Relaxed surfaces of BaBe2N2 (I4/mcm)

Miller indices refer to the conventional cell with roughly a = 5.7 Å, c = 8.0 Å. A slab's termination, or an adsorbate's site, needn't be the most stable one. Unless it was free, the lattice is the bulk crystal's, which may come from another functional.

A (001) slab (6 Ba, 12 Be and 12 N atoms), relaxed in r2SCAN+rVV10:
30
Lattice="5.6377 0 0 0 5.6377 0 0 0 28.3662" pbc="T T F"
Ba 0 0 8.279
Be 2.149 0.783 9.954
N 3.79 0.905 9.988
N 0.905 1.848 9.988
Be 4.855 2.149 9.954
Be 0.783 3.488 9.954
N 4.733 3.79 9.988
N 1.848 4.733 9.988
Be 3.488 4.855 9.954
Ba 0 0 12.09
Ba 2.819 2.819 12.086
Be 3.542 0.723 14.183
N 1.883 0.94 14.183
N 4.698 1.883 14.183
Be 0.723 2.096 14.183
Be 4.915 3.542 14.183
N 0.94 3.755 14.183
N 3.755 4.698 14.183
Be 2.096 4.915 14.183
Ba 0 0 16.277
Ba 2.819 2.819 16.28
Be 2.149 0.783 18.412
N 3.79 0.905 18.378
N 0.905 1.848 18.378
Be 4.855 2.149 18.412
Be 0.783 3.488 18.412
N 4.733 3.79 18.378
N 1.848 4.733 18.378
Be 3.488 4.855 18.412
Ba 0 0 20.087

A (001) slab (6 Ba, 12 Be and 12 N atoms), relaxed in r2SCAN+rVV10 with the first 10 atoms held:
30
Lattice="5.6377 0 0 0 5.6377 0 0 0 26.2718" pbc="T T F"
Ba 0 0 12.089
Ba 2.819 2.819 12.089
Be 2.096 0.723 14.183
N 3.757 0.938 14.183
N 0.938 1.881 14.183
Be 4.915 2.096 14.183
Be 0.723 3.541 14.183
N 4.7 3.757 14.183
N 1.881 4.7 14.183
Be 3.541 4.915 14.183
Ba 0 0 7.899
Ba 2.819 2.819 7.899
Be 3.538 0.719 9.838
N 1.873 0.946 9.776
N 4.692 1.873 9.776
Be 0.719 2.099 9.838
Be 4.918 3.538 9.838
N 0.946 3.765 9.776
N 3.765 4.692 9.776
Be 2.099 4.918 9.838
Ba 0 0 16.444
Ba 2.819 2.819 16.444
N 1.888 0.931 18.274
N 4.707 1.888 18.274
N 0.931 3.75 18.274
N 3.75 4.707 18.274
Be 3.555 0.736 18.507
Be 0.736 2.083 18.507
Be 4.902 3.555 18.507
Be 2.083 4.902 18.507

A (103) slab (10 Ba, 20 Be and 20 N atoms), relaxed in r2SCAN+rVV10:
50
Lattice="5.6377 0 0 2.8189 9.4371 0 0 0 27.6702" pbc="T T F"
Be 6.167 8.219 8.092
Ba 2.758 3.656 8.358
N 4.745 8.651 8.402
Be 3.593 7.495 8.455
N 7.569 7.809 8.572
N 3.704 5.943 9.139
Be 2.051 6.283 9.136
Ba 5.686 0.77 9.37
Be 4.957 5.013 9.58
N 6.594 5.207 9.738
N 4.682 3.427 10.232
Be 6.326 3.679 10.358
N 1.887 2.657 10.815
Ba 5.594 7.766 10.804
Be 3.557 2.438 10.92
Be 2.098 1.193 11.626
N 3.756 1.032 11.788
Ba 2.837 5.325 11.919
N 0.935 0.174 12.172
Be 7.732 9.425 12.277
Be 3.534 8.151 12.977
N 7.523 7.961 13.08
Ba 5.63 2.776 13.204
Be 6.367 6.899 13.545
N 4.698 7.134 13.537
N 6.577 5.355 14.133
Be 4.908 5.589 14.125
Ba 2.826 0.276 14.466
N 3.753 4.528 14.59
Be 2.104 4.338 14.693
Be 3.543 3.063 15.393
N 1.884 2.878 15.499
Ba 2.801 7.164 15.751
N 4.701 2.02 15.882
Be 0.721 1.859 16.045
Be 4.9 0.613 16.75
N 0.932 0.395 16.856
Ba 5.682 4.723 16.866
Be 4.949 8.809 17.312
N 6.593 9.062 17.438
N 4.681 7.282 17.933
Be 6.318 7.476 18.09
Ba 2.77 2.282 18.3
Be 3.587 6.206 18.534
N 7.572 6.546 18.531
N 3.706 4.679 19.098
Be 2.045 4.993 19.215
N 6.53 3.838 19.268
Ba 2.879 8.833 19.312
Be 5.109 4.27 19.578
